Relaxed structures: R-3m GaGeTe(0001) on Fm-3m K2Se(111)

7 cells of GaGeTe(0001) on 4 of K2Se(111), with [1-540] along [10-1]; the film is strained by +0.7% and +0.7% in the plane and −0.2% along its normal. The learned potential PET-MAD placed the film on the substrate, for up to three pairs of terminations. DFT then relaxed up to 6 Å on each side of the interface, with the rest of the substrate held and the rest of the film rigid, and the same atoms of each slab alone.

The interface (28 Ga, 28 Ge, 40 K, 20 Se and 28 Te atoms), relaxed in r2SCAN+rVV10:
144
Lattice="10.7991 0 0 -5.3996 9.3523 0 0 0 56" pbc="T T F"
K 2.698 1.564 6.545
K 8.097 1.564 6.545
K -0.002 6.24 6.545
K 5.398 6.24 6.545
Se 0 3.121 7.621
Se 5.4 3.121 7.621
Se -2.699 7.797 7.621
Se 2.7 7.797 7.621
K 0.005 0.008 8.752
K 5.405 0.008 8.752
K -2.694 4.685 8.752
K 2.705 4.685 8.752
K 0 3.117 10.94
K 5.4 3.117 10.94
K -2.7 7.794 10.94
K 2.7 7.794 10.94
Se 0 0 12.042
Se 5.4 0 12.042
Se -2.7 4.676 12.042
Se 2.7 4.676 12.042
K 2.7 1.559 13.145
K 8.099 1.559 13.145
K 0 6.235 13.145
K 5.4 6.235 13.145
K 0 0 15.349
K 5.4 0 15.349
K -2.7 4.676 15.349
K 2.7 4.676 15.349
Se 2.7 1.559 16.451
Se 8.099 1.559 16.451
Se 0 6.235 16.451
Se 5.4 6.235 16.451
K 0 3.117 17.553
K 5.4 3.117 17.553
K -2.7 7.794 17.553
K 2.7 7.794 17.553
K 2.7 1.559 19.758
K 8.099 1.559 19.758
K 0 6.235 19.758
K 5.4 6.235 19.758
Se 0 3.117 20.86
Se 5.4 3.117 20.86
Se -2.7 7.794 20.86
Se 2.7 7.794 20.86
K 5.401 -0.001 21.966
K -2.7 4.676 21.975
K 2.699 4.676 21.965
K 5.399 9.35 21.966
K -0.024 3.12 24.171
K 5.423 3.122 24.17
K -2.698 7.757 24.171
K 2.701 7.785 24.158
Se 2.695 4.678 25.274
Se 8.099 4.667 25.319
Se 0.015 9.341 25.276
Se 5.392 9.332 25.277
K 2.702 1.549 26.164
K 8.102 1.544 26.384
K 0.006 6.228 26.382
K 5.39 6.226 26.383
Te 9.609 0.194 29.579
Te 6.516 2.872 29.576
Te -0.42 4.204 29.575
Te 3.429 5.544 29.576
Te -3.505 6.884 29.578
Te 0.353 8.222 29.578
Te 2.663 1.536 29.661
Ga 7.304 0.647 30.84
Ga 0.325 1.982 30.847
Ga 4.217 3.337 30.847
Ga 8.062 4.652 30.82
Ga 1.112 5.998 30.84
Ga 4.973 7.311 30.841
Ga -1.953 8.641 30.848
Ge 7.29 0.644 33.267
Ge 0.346 1.981 33.272
Ge 4.209 3.32 33.272
Ge 8.063 4.652 33.256
Ge 1.123 5.987 33.267
Ge 4.978 7.327 33.268
Ge -1.963 8.657 33.272
Ge 4.975 1.087 34.053
Ge 8.832 2.423 34.053
Ge 1.89 3.759 34.053
Ge 5.747 5.095 34.053
Ge -1.196 6.431 34.053
Ge 2.661 7.767 34.053
Ge -4.281 9.103 34.053
Ga 4.973 1.086 36.481
Ga 8.83 2.422 36.481
Ga 1.888 3.758 36.481
Ga 5.744 5.094 36.481
Ga -1.198 6.43 36.481
Ga 2.659 7.766 36.481
Ga -4.283 9.102 36.481
Te 9.6 0.196 37.729
Te 2.657 1.532 37.729
Te 6.514 2.868 37.729
Te -0.428 4.205 37.729
Te 3.429 5.54 37.729
Te -3.514 6.877 37.729
Te 0.343 8.213 37.729
Te 4.978 1.089 41.299
Te 8.835 2.426 41.299
Te 1.893 3.762 41.299
Te 5.75 5.098 41.299
Te -1.193 6.434 41.299
Te 2.664 7.77 41.299
Te -4.278 9.106 41.299
Ga 9.607 0.199 42.547
Ga 2.664 1.535 42.547
Ga 6.521 2.871 42.547
Ga -0.421 4.207 42.547
Ga 3.436 5.543 42.547
Ga -3.507 6.879 42.547
Ga 0.35 8.215 42.547
Ge 9.604 0.197 44.974
Ge 2.662 1.532 44.974
Ge 6.519 2.869 44.974
Ge -0.424 4.205 44.974
Ge 3.433 5.541 44.974
Ge -3.509 6.877 44.974
Ge 0.348 8.213 44.974
Ge 7.29 0.642 45.774
Ge 0.347 1.979 45.774
Ge 4.204 3.315 45.774
Ge 8.061 4.651 45.774
Ge 1.119 5.987 45.774
Ge 4.976 7.323 45.774
Ge -1.967 8.659 45.774
Ga 7.29 0.649 48.199
Ga 0.348 1.985 48.199
Ga 4.205 3.321 48.199
Ga 8.062 4.657 48.199
Ga 1.119 5.993 48.199
Ga 4.976 7.329 48.199
Ga -1.966 8.665 48.199
Te 4.976 1.096 49.44
Te 8.832 2.432 49.44
Te 1.89 3.768 49.44
Te 5.747 5.104 49.44
Te -1.195 6.441 49.44
Te 2.661 7.777 49.44
Te -4.281 9.113 49.44

The strained slab of R-3m GaGeTe(0001) alone (28 Ga, 28 Ge and 28 Te atoms), relaxed in r2SCAN+rVV10:
84
Lattice="10.7991 0 0 -5.3996 9.3523 0 0 0 33.6" pbc="T T F"
Te 9.604 0.199 6.882
Te 2.662 1.535 6.882
Te 6.519 2.872 6.882
Te -0.423 4.208 6.882
Te 3.433 5.544 6.881
Te -3.509 6.88 6.882
Te 0.348 8.216 6.881
Ga 7.29 0.644 8.127
Ga 0.348 1.98 8.127
Ga 4.204 3.316 8.127
Ga 8.061 4.652 8.127
Ga 1.119 5.989 8.127
Ga 4.976 7.324 8.127
Ga -1.967 8.66 8.127
Ge 7.29 0.645 10.554
Ge 0.348 1.981 10.554
Ge 4.205 3.317 10.554
Ge 8.062 4.653 10.554
Ge 1.12 5.989 10.554
Ge 4.976 7.325 10.554
Ge -1.966 8.661 10.554
Ge 4.974 1.087 11.34
Ge 8.831 2.423 11.34
Ge 1.888 3.759 11.34
Ge 5.745 5.096 11.34
Ge -1.197 6.431 11.34
Ge 2.66 7.768 11.34
Ge -4.283 9.104 11.34
Ga 4.972 1.087 13.768
Ga 8.828 2.423 13.768
Ga 1.886 3.759 13.768
Ga 5.743 5.095 13.768
Ga -1.199 6.431 13.768
Ga 2.658 7.767 13.768
Ga -4.285 9.103 13.768
Te 9.598 0.197 15.016
Te 2.656 1.533 15.016
Te 6.513 2.869 15.016
Te -0.43 4.205 15.016
Te 3.427 5.541 15.016
Te -3.515 6.877 15.016
Te 0.342 8.213 15.016
Te 4.977 1.09 18.587
Te 8.834 2.426 18.587
Te 1.891 3.762 18.587
Te 5.748 5.098 18.587
Te -1.194 6.434 18.587
Te 2.663 7.77 18.587
Te -4.279 9.106 18.587
Ga 9.605 0.199 19.835
Ga 2.663 1.535 19.835
Ga 6.52 2.872 19.835
Ga -0.423 4.207 19.835
Ga 3.434 5.544 19.835
Ga -3.508 6.88 19.835
Ga 0.349 8.216 19.835
Ge 9.603 0.197 22.262
Ge 2.66 1.533 22.262
Ge 6.517 2.869 22.262
Ge -0.425 4.205 22.262
Ge 3.432 5.541 22.262
Ge -3.511 6.877 22.262
Ge 0.346 8.213 22.262
Ge 7.288 0.643 23.061
Ge 0.346 1.979 23.061
Ge 4.203 3.315 23.061
Ge 8.059 4.651 23.061
Ge 1.117 5.987 23.061
Ge 4.974 7.323 23.061
Ge -1.968 8.659 23.061
Ga 7.289 0.649 25.486
Ga 0.346 1.986 25.486
Ga 4.203 3.322 25.486
Ga 8.06 4.658 25.486
Ga 1.118 5.994 25.486
Ga 4.975 7.33 25.486
Ga -1.968 8.666 25.486
Te 4.974 1.097 26.728
Te 8.831 2.433 26.728
Te 1.889 3.769 26.728
Te 5.746 5.105 26.728
Te -1.197 6.441 26.728
Te 2.66 7.777 26.728
Te -4.282 9.113 26.728
